Relaxed crystal structures

Ag24RuSb7O32 (C2), relaxed in r2SCAN:
{"group": "C2", "cell": {"a": 14.278, "b": 14.264, "c": 8.713, "beta": 90.16}, "sites": [["Ru", "2a", 0, 0.1418, 0], ["Sb", "2a", 0, 0.6426, 0], ["Sb", "2b", 0, 0.3607, 0.5], ["Sb", "2b", 0, 0.8649, 0.5], ["Sb", "4c", 0.1097, 0.2488, 0.2492], ["Sb", "4c", 0.1111, 0.7511, 0.2533], ["Ag", "4c", 0.249, 0.0902, -0.0023], ["Ag", "4c", 0.2504, 0.4098, 0.4993], ["Ag", "4c", 0.1597, -0.0057, 0.2443], ["Ag", "4c", 0.1576, 0.4942, 0.2459], ["Ag", "4c", 0.2455, 0.3644, -0.0033], ["Ag", "4c", 0.2528, 0.1267, 0.4947], ["Ag", "4c", 0.8797, -0.0014, 0.2399], ["Ag", "4c", 0.8818, 0.5001, 0.2471], ["Ag", "2a", 0, 0.399, 0], ["Ag", "2a", 0, 0.8996, 0], ["Ag", "2b", 0, 0.1026, 0.5], ["Ag", "2b", 0, 0.6003, 0.5], ["Ag", "4c", 0.8507, 0.227, 0.2537], ["Ag", "4c", 0.8491, 0.7408, 0.2526], ["O", "4c", 0.7974, 0.147, 0.7351], ["O", "4c", 0.7992, 0.6474, 0.7273], ["O", "4c", 0.2106, 0.3428, 0.2355], ["O", "4c", 0.2135, 0.8427, 0.2387], ["O", "4c", 0.0954, 0.0483, 0.9887], ["O", "4c", 0.0976, 0.5459, 0.9863], ["O", "4c", 0.9022, 0.4572, 0.4816], ["O", "4c", 0.9021, 0.9607, 0.4768], ["O", "4c", 0.9028, 0.2437, 0.9792], ["O", "4c", 0.9011, 0.7444, 0.9775], ["O", "4c", 0.0976, 0.2572, 0.4801], ["O", "4c", 0.0972, 0.7612, 0.483], ["O", "4c", 0.0053, 0.1534, 0.227], ["O", "4c", 0.0041, 0.6574, 0.2307], ["O", "4c", 0.9896, 0.3502, 0.73], ["O", "4c", 0.9862, 0.8546, 0.7306]]}

Ag23CdTcSb7O32 (C2), relaxed in r2SCAN:
{"group": "C2", "cell": {"a": 14.397, "b": 14.198, "c": 8.662, "beta": 89.95}, "sites": [["Tc", "2a", 0, 0.1296, 0], ["Sb", "2a", 0, 0.6471, 0], ["Sb", "2b", 0, 0.3586, 0.5], ["Sb", "2b", 0, 0.8674, 0.5], ["Sb", "4c", 0.1086, 0.2443, 0.2458], ["Sb", "4c", 0.1128, 0.7533, 0.2545], ["Ag", "4c", 0.2448, 0.0844, -0.0053], ["Ag", "4c", 0.2483, 0.4014, 0.4874], ["Ag", "4c", 0.1695, -0.0042, 0.2564], ["Ag", "4c", 0.1496, 0.4941, 0.2444], ["Ag", "4c", 0.2333, 0.3654, -0.016], ["Ag", "4c", 0.2537, 0.1259, 0.499], ["Ag", "4c", 0.8707, 0.0009, 0.2489], ["Ag", "4c", 0.8842, 0.501, 0.2477], ["Ag", "2a", 0, 0.3982, 0], ["Cd", "2a", 0, 0.8954, 0], ["Ag", "2b", 0, 0.102, 0.5], ["Ag", "2b", 0, 0.6, 0.5], ["Ag", "4c", 0.8539, 0.2211, 0.255], ["Ag", "4c", 0.8466, 0.7461, 0.2534], ["O", "4c", 0.7922, 0.1487, 0.734], ["O", "4c", 0.8003, 0.6476, 0.7326], ["O", "4c", 0.2047, 0.3428, 0.2262], ["O", "4c", 0.2159, 0.8428, 0.2474], ["O", "4c", 0.0944, 0.0258, 0.9903], ["O", "4c", 0.0981, 0.5522, 0.9845], ["O", "4c", 0.9035, 0.4564, 0.4829], ["O", "4c", 0.9009, 0.9607, 0.4827], ["O", "4c", 0.9016, 0.2329, 0.9833], ["O", "4c", 0.9046, 0.7554, 0.979], ["O", "4c", 0.0985, 0.2571, 0.4788], ["O", "4c", 0.0952, 0.762, 0.4842], ["O", "4c", 0.01, 0.1443, 0.2322], ["O", "4c", 0.0059, 0.6609, 0.2303], ["O", "4c", 0.9922, 0.3452, 0.7329], ["O", "4c", 0.9846, 0.8576, 0.7338]]}

Ag23CdTcSb7O32 (C2), relaxed in r2SCANh:
{"group": "C2", "cell": {"a": 14.354, "b": 14.151, "c": 8.659, "beta": 89.99}, "sites": [["Tc", "2a", 0, 0.13, 0], ["Sb", "2a", 0, 0.6462, 0], ["Sb", "2b", 0, 0.3585, 0.5], ["Sb", "2b", 0, 0.866, 0.5], ["Sb", "4c", 0.1086, 0.2449, 0.2457], ["Sb", "4c", 0.1127, 0.7532, 0.2534], ["Ag", "4c", 0.2446, 0.0873, -0.0048], ["Ag", "4c", 0.248, 0.3988, 0.4893], ["Ag", "4c", 0.1659, -0.0013, 0.258], ["Ag", "4c", 0.1479, 0.4967, 0.2465], ["Ag", "4c", 0.2358, 0.3654, -0.0134], ["Ag", "4c", 0.2526, 0.1288, 0.5002], ["Ag", "4c", 0.8734, 0.0008, 0.2496], ["Ag", "4c", 0.8844, 0.5011, 0.2487], ["Ag", "2a", 0, 0.3979, 0], ["Cd", "2a", 0, 0.8957, 0], ["Ag", "2b", 0, 0.1018, 0.5], ["Ag", "2b", 0, 0.6004, 0.5], ["Ag", "4c", 0.8551, 0.2277, 0.2526], ["Ag", "4c", 0.847, 0.7505, 0.2517], ["O", "4c", 0.7909, 0.1512, 0.7337], ["O", "4c", 0.7984, 0.6498, 0.7341], ["O", "4c", 0.2025, 0.3451, 0.2264], ["O", "4c", 0.213, 0.8453, 0.2441], ["O", "4c", 0.0946, 0.0258, 0.9894], ["O", "4c", 0.0981, 0.5519, 0.9832], ["O", "4c", 0.9036, 0.4559, 0.4831], ["O", "4c", 0.901, 0.9588, 0.4826], ["O", "4c", 0.9018, 0.2337, 0.9824], ["O", "4c", 0.9054, 0.7548, 0.979], ["O", "4c", 0.0985, 0.2574, 0.4778], ["O", "4c", 0.0952, 0.7611, 0.4822], ["O", "4c", 0.0117, 0.1437, 0.2322], ["O", "4c", 0.0075, 0.6595, 0.2291], ["O", "4c", 0.9934, 0.3442, 0.7317], ["O", "4c", 0.9864, 0.8556, 0.7331]]}

Ag24TcSb7O31F (P1), relaxed in r2SCAN:
{"group": "P1", "cell": {"a": 10.131, "b": 10.033, "c": 8.77, "alpha": 90.17, "beta": 89.6, "gamma": 90.59}, "sites": [["Tc", "1a", 0.1475, 0.139, 0.0025], ["Sb", "1a", 0.6487, 0.6268, -0.0027], ["Sb", "1a", 0.3551, 0.3684, 0.4979], ["Sb", "1a", 0.8543, 0.8674, 0.4987], ["Sb", "1a", 0.3635, 0.141, 0.2522], ["Sb", "1a", 0.1387, 0.3542, 0.7541], ["Sb", "1a", 0.865, 0.6411, 0.2515], ["Sb", "1a", 0.6371, 0.855, 0.7545], ["Ag", "1a", 0.3807, 0.8324, 0.0295], ["Ag", "1a", 0.8547, 0.3188, 0.0083], ["Ag", "1a", 0.6391, 0.1694, 0.5111], ["Ag", "1a", 0.1397, 0.6689, 0.5125], ["Ag", "1a", 0.1762, 0.8483, 0.2612], ["Ag", "1a", 0.8344, 0.1472, 0.7499], ["Ag", "1a", 0.673, 0.35, 0.2571], ["Ag", "1a", 0.3237, 0.6583, 0.7626], ["Ag", "1a", 0.6196, 0.1254, 0.0005], ["Ag", "1a", 0.1165, 0.6245, -0.0006], ["Ag", "1a", 0.3841, 0.8776, 0.5072], ["Ag", "1a", 0.8854, 0.3731, 0.4989], ["Ag", "1a", 0.8691, 0.1084, 0.2306], ["Ag", "1a", 0.1475, 0.9024, 0.7166], ["Ag", "1a", 0.3664, 0.6006, 0.2259], ["Ag", "1a", 0.6359, 0.3939, 0.723], ["Ag", "1a", 0.4414, 0.3607, -0.0233], ["Ag", "1a", 0.9094, 0.8851, -0.0093], ["Ag", "1a", 0.0645, 0.1342, 0.4762], ["Ag", "1a", 0.559, 0.6363, 0.4746], ["Ag", "1a", 0.1173, 0.4177, 0.2388], ["Ag", "1a", 0.3898, 0.0928, 0.7439], ["Ag", "1a", 0.6217, 0.9243, 0.2407], ["Ag", "1a", 0.8859, 0.5797, 0.7362], ["O", "1a", 0.9448, 0.3435, 0.7353], ["O", "1a", 0.3807, 0.945, 0.2725], ["O", "1a", 0.4424, 0.8444, 0.7429], ["O", "1a", 0.8816, 0.4467, 0.2663], ["O", "1a", 0.5576, 0.1568, 0.2356], ["O", "1a", 0.128, 0.5507, 0.7696], ["O", "1a", 0.0579, 0.6611, 0.2318], ["O", "1a", 0.6265, 0.0499, 0.7695], ["F", "1a", 0.1666, 0.9333, 0.9734], ["O", "1a", 0.9565, 0.1123, 0.0064], ["O", "1a", 0.6703, 0.4347, 0.9633], ["O", "1a", 0.4559, 0.6063, 0.0029], ["O", "1a", 0.335, 0.562, 0.4688], ["O", "1a", 0.5481, 0.3878, 0.5014], ["O", "1a", 0.8341, 0.0608, 0.4698], ["O", "1a", 0.0464, 0.8866, 0.5006], ["O", "1a", 0.1363, 0.3332, 0.9829], ["O", "1a", 0.3485, 0.1473, 0.024], ["O", "1a", 0.6355, 0.8297, 0.9834], ["O", "1a", 0.8477, 0.6528, 0.0212], ["O", "1a", 0.3683, 0.1665, 0.4815], ["O", "1a", 0.1559, 0.3484, 0.5242], ["O", "1a", 0.8672, 0.6659, 0.4804], ["O", "1a", 0.6541, 0.847, 0.5251], ["O", "1a", 0.1675, 0.1165, 0.2301], ["O", "1a", 0.1561, 0.1542, 0.774], ["O", "1a", 0.6666, 0.6188, 0.2264], ["O", "1a", 0.6579, 0.6556, 0.7692], ["O", "1a", 0.3379, 0.3703, 0.7271], ["O", "1a", 0.3409, 0.3416, 0.2701], ["O", "1a", 0.837, 0.8715, 0.7278], ["O", "1a", 0.8395, 0.8406, 0.2705]]}

Ag3SbO4 (P41), no spin, relaxed in r2SCAN:
{"group": "P4_1", "cell": {"a": 7.149, "c": 8.731}, "sites": [["Ag", "4a", 0.0184, 0.2592, 0], ["Ag", "4a", 0.026, 0.1827, 0.5188], ["Ag", "4a", 0.1956, 0.5559, 0.746], ["Sb", "4a", 0.2785, 0.4899, 0.2623], ["O", "4a", 0.0693, 0.6677, 0.2724], ["O", "4a", 0.103, 0.2793, 0.2379], ["O", "4a", 0.2953, 0.4631, 0.4921], ["O", "4a", 0.311, 0.5019, 0.0322]]}

Ag23RhSnSb7O32 (C2), relaxed in r2SCAN:
{"group": "C2", "cell": {"a": 14.748, "b": 14.267, "c": 8.387, "beta": 91}, "sites": [["Sb", "2a", 0, 0.128, 0], ["Sn", "2a", 0, 0.6694, 0], ["Sb", "2b", 0, 0.3749, 0.5], ["Sb", "2b", 0, 0.9008, 0.5], ["Sb", "4c", 0.1062, 0.2593, 0.243], ["Sb", "4c", 0.1125, 0.783, 0.2539], ["Ag", "4c", 0.2504, 0.1266, 0.0023], ["Ag", "4c", 0.2485, 0.4181, 0.4758], ["Ag", "4c", 0.1742, 0.019, 0.2568], ["Ag", "4c", 0.139, 0.5201, 0.2446], ["Ag", "4c", 0.2307, 0.395, -0.02], ["Ag", "4c", 0.2544, 0.1366, 0.5119], ["Ag", "4c", 0.8418, 0.0153, 0.2344], ["Ag", "4c", 0.8844, 0.5241, 0.2529], ["Ag", "2a", 0, 0.4296, 0], ["Rh", "2a", 0, 0.9048, 0], ["Ag", "2b", 0, 0.1225, 0.5], ["Ag", "2b", 0, 0.6225, 0.5], ["Ag", "4c", 0.8499, 0.2523, 0.2536], ["Ag", "4c", 0.8453, 0.7611, 0.2531], ["O", "4c", 0.7926, 0.1701, 0.7284], ["O", "4c", 0.8018, 0.6781, 0.746], ["O", "4c", 0.1946, 0.3606, 0.2183], ["O", "4c", 0.2167, 0.8691, 0.255], ["O", "4c", 0.0864, 0.0187, 0.9975], ["O", "4c", 0.1002, 0.5736, 0.9839], ["O", "4c", 0.9051, 0.4715, 0.4891], ["O", "4c", 0.9017, 0.9899, 0.4746], ["O", "4c", 0.9001, 0.2269, 0.9924], ["O", "4c", 0.9096, 0.7925, 0.9883], ["O", "4c", 0.0963, 0.2742, 0.481], ["O", "4c", 0.0938, 0.7972, 0.4885], ["O", "4c", 0.0122, 0.1538, 0.2335], ["O", "4c", 0.0104, 0.6904, 0.2419], ["O", "4c", 0.9963, 0.3551, 0.7428], ["O", "4c", 0.9796, 0.8908, 0.7499]]}

LiAg23RuSb7O32 (C2), relaxed in r2SCAN:
{"group": "C2", "cell": {"a": 14.353, "b": 14.108, "c": 8.651, "beta": 90.38}, "sites": [["Ru", "2a", 0, 0.1183, 0], ["Sb", "2a", 0, 0.6448, 0], ["Sb", "2b", 0, 0.3523, 0.5], ["Sb", "2b", 0, 0.867, 0.5], ["Sb", "4c", 0.1066, 0.2404, 0.2405], ["Sb", "4c", 0.1098, 0.755, 0.2516], ["Ag", "4c", 0.2458, 0.0891, -0.0088], ["Ag", "4c", 0.2493, 0.3989, 0.4874], ["Ag", "4c", 0.1716, -0.0007, 0.2549], ["Ag", "4c", 0.1507, 0.4993, 0.2502], ["Ag", "4c", 0.2323, 0.3659, -0.019], ["Ag", "4c", 0.2606, 0.1308, 0.4901], ["Ag", "4c", 0.8686, -0.0069, 0.2455], ["Ag", "4c", 0.8856, 0.4989, 0.2504], ["Ag", "2a", 0, 0.3978, 0], ["Li", "2a", 0, 0.9008, 0], ["Ag", "2b", 0, 0.1004, 0.5], ["Ag", "2b", 0, 0.599, 0.5], ["Ag", "4c", 0.8524, 0.2237, 0.2531], ["Ag", "4c", 0.8474, 0.7701, 0.2416], ["O", "4c", 0.7875, 0.1516, 0.7429], ["O", "4c", 0.7987, 0.6515, 0.7293], ["O", "4c", 0.1948, 0.3462, 0.2182], ["O", "4c", 0.2125, 0.8466, 0.2456], ["O", "4c", 0.0926, 0.0215, 0.9883], ["O", "4c", 0.0974, 0.5474, 0.984], ["O", "4c", 0.9033, 0.4504, 0.4856], ["O", "4c", 0.9005, 0.9618, 0.4837], ["O", "4c", 0.9044, 0.2237, 0.9878], ["O", "4c", 0.904, 0.7511, 0.9794], ["O", "4c", 0.0986, 0.2501, 0.4739], ["O", "4c", 0.0964, 0.7621, 0.4835], ["O", "4c", 0.0121, 0.1341, 0.2277], ["O", "4c", 0.0065, 0.6577, 0.2313], ["O", "4c", 0.9997, 0.3351, 0.7337], ["O", "4c", 0.9893, 0.8574, 0.7339]]}

Ag23PbTcSb7O32 (C2), relaxed in r2SCAN:
{"group": "C2", "cell": {"a": 14.307, "b": 14.326, "c": 8.752, "beta": 89.49}, "sites": [["Tc", "2a", 0, 0.1444, 0], ["Sb", "2a", 0, 0.6428, 0], ["Sb", "2b", 0, 0.3621, 0.5], ["Sb", "2b", 0, 0.8645, 0.5], ["Sb", "4c", 0.1104, 0.249, 0.2491], ["Sb", "4c", 0.1115, 0.7493, 0.2534], ["Ag", "4c", 0.2489, 0.0804, -0.0006], ["Ag", "4c", 0.2493, 0.3986, 0.4925], ["Ag", "4c", 0.1696, -0.0037, 0.2587], ["Ag", "4c", 0.1547, 0.4937, 0.2496], ["Ag", "4c", 0.2402, 0.3655, -0.008], ["Ag", "4c", 0.2498, 0.1295, 0.5013], ["Ag", "4c", 0.8706, 0.017, 0.2642], ["Ag", "4c", 0.8834, 0.4998, 0.2483], ["Ag", "2a", 0, 0.3988, 0], ["Pb", "2a", 0, 0.9095, 0], ["Ag", "2b", 0, 0.1037, 0.5], ["Ag", "2b", 0, 0.5999, 0.5], ["Ag", "4c", 0.8531, 0.2333, 0.2533], ["Ag", "4c", 0.8488, 0.7367, 0.2566], ["O", "4c", 0.795, 0.149, 0.7306], ["O", "4c", 0.7982, 0.647, 0.7314], ["O", "4c", 0.2111, 0.3428, 0.2329], ["O", "4c", 0.2115, 0.8427, 0.2398], ["O", "4c", 0.0978, 0.0454, 0.9785], ["O", "4c", 0.0976, 0.547, 0.9845], ["O", "4c", 0.9023, 0.4583, 0.4821], ["O", "4c", 0.9017, 0.959, 0.4865], ["O", "4c", 0.9009, 0.2451, 0.9789], ["O", "4c", 0.9023, 0.746, 0.9772], ["O", "4c", 0.0984, 0.2601, 0.48], ["O", "4c", 0.0963, 0.7601, 0.4812], ["O", "4c", 0.0083, 0.1536, 0.2308], ["O", "4c", 0.0047, 0.6564, 0.2297], ["O", "4c", 0.9888, 0.3511, 0.7293], ["O", "4c", 0.9885, 0.8514, 0.7298]]}

Ag23SnTcSb7O32 (C2), relaxed in r2SCAN:
{"group": "C2", "cell": {"a": 14.343, "b": 14.298, "c": 8.702, "beta": 89.52}, "sites": [["Tc", "2a", 0, 0.1396, 0], ["Sb", "2a", 0, 0.6434, 0], ["Sb", "2b", 0, 0.3603, 0.5], ["Sb", "2b", 0, 0.8673, 0.5], ["Sb", "4c", 0.1097, 0.2469, 0.2477], ["Sb", "4c", 0.1113, 0.7512, 0.2526], ["Ag", "4c", 0.2478, 0.0869, -0.002], ["Ag", "4c", 0.2492, 0.3994, 0.4905], ["Ag", "4c", 0.1709, -0.0039, 0.2567], ["Ag", "4c", 0.1521, 0.4942, 0.2467], ["Ag", "4c", 0.2376, 0.3681, -0.0108], ["Ag", "4c", 0.2541, 0.1291, 0.4967], ["Ag", "4c", 0.8634, 0.016, 0.2629], ["Ag", "4c", 0.8838, 0.4997, 0.2488], ["Ag", "2a", 0, 0.3988, 0], ["Sn", "2a", 0, 0.9148, 0], ["Ag", "2b", 0, 0.1028, 0.5], ["Ag", "2b", 0, 0.6001, 0.5], ["Ag", "4c", 0.8525, 0.2301, 0.2552], ["Ag", "4c", 0.8489, 0.7459, 0.2543], ["O", "4c", 0.7932, 0.1492, 0.7349], ["O", "4c", 0.8001, 0.6473, 0.7295], ["O", "4c", 0.2078, 0.3432, 0.2303], ["O", "4c", 0.2134, 0.8422, 0.2423], ["O", "4c", 0.0946, 0.035, 0.9829], ["O", "4c", 0.0972, 0.5471, 0.9847], ["O", "4c", 0.9027, 0.4568, 0.4834], ["O", "4c", 0.9013, 0.9611, 0.4868], ["O", "4c", 0.9013, 0.2397, 0.9817], ["O", "4c", 0.9015, 0.7461, 0.9785], ["O", "4c", 0.0984, 0.2583, 0.4794], ["O", "4c", 0.0956, 0.7624, 0.4815], ["O", "4c", 0.009, 0.1495, 0.231], ["O", "4c", 0.004, 0.659, 0.2308], ["O", "4c", 0.9907, 0.3476, 0.7309], ["O", "4c", 0.9869, 0.856, 0.7335]]}

Ag23SnTcSb7O32 (C2), relaxed in r2SCAN:
{"group": "C2", "cell": {"a": 15.456, "b": 14.525, "c": 8.064, "beta": 89.98}, "sites": [["Tc", "2a", 0, 0.1028, 0], ["Sb", "2a", 0, 0.6536, 0], ["Sb", "2b", 0, 0.3474, 0.5], ["Sb", "2b", 0, 0.8799, 0.5], ["Sb", "4c", 0.1074, 0.2344, 0.2336], ["Sb", "4c", 0.1165, 0.7597, 0.26], ["Ag", "4c", 0.2505, 0.0992, -0.0008], ["Ag", "4c", 0.2381, 0.3894, 0.4819], ["Ag", "4c", 0.171, -0.0055, 0.263], ["Ag", "4c", 0.1403, 0.4957, 0.2413], ["Ag", "4c", 0.2286, 0.4009, -0.018], ["Ag", "4c", 0.2617, 0.0975, 0.5019], ["Ag", "4c", 0.8295, -0.0054, 0.2472], ["Ag", "4c", 0.8874, 0.5035, 0.2554], ["Ag", "2a", 0, 0.4087, 0], ["Sn", "2a", 0, 0.8857, 0], ["Ag", "2b", 0, 0.0998, 0.5], ["Ag", "2b", 0, 0.5939, 0.5], ["Ag", "4c", 0.8441, 0.2182, 0.2607], ["Ag", "4c", 0.8289, 0.7479, 0.2692], ["O", "4c", 0.7984, 0.1431, 0.7366], ["O", "4c", 0.8032, 0.6583, 0.7411], ["O", "4c", 0.1968, 0.3281, 0.2138], ["O", "4c", 0.2118, 0.8468, 0.2534], ["O", "4c", 0.0815, -0.0033, 0.9813], ["O", "4c", 0.0931, 0.565, 0.9793], ["O", "4c", 0.9103, 0.4437, 0.4898], ["O", "4c", 0.9087, 0.9692, 0.4743], ["O", "4c", 0.9049, 0.2021, 1.0047], ["O", "4c", 0.9122, 0.7694, 0.9958], ["O", "4c", 0.092, 0.2475, 0.4835], ["O", "4c", 0.0895, 0.7761, 0.4987], ["O", "4c", 0.0131, 0.1338, 0.2281], ["O", "4c", 0.0164, 0.6707, 0.2414], ["O", "4c", 0.9882, 0.3316, 0.7501], ["O", "4c", 0.9761, 0.8646, 0.7494]]}
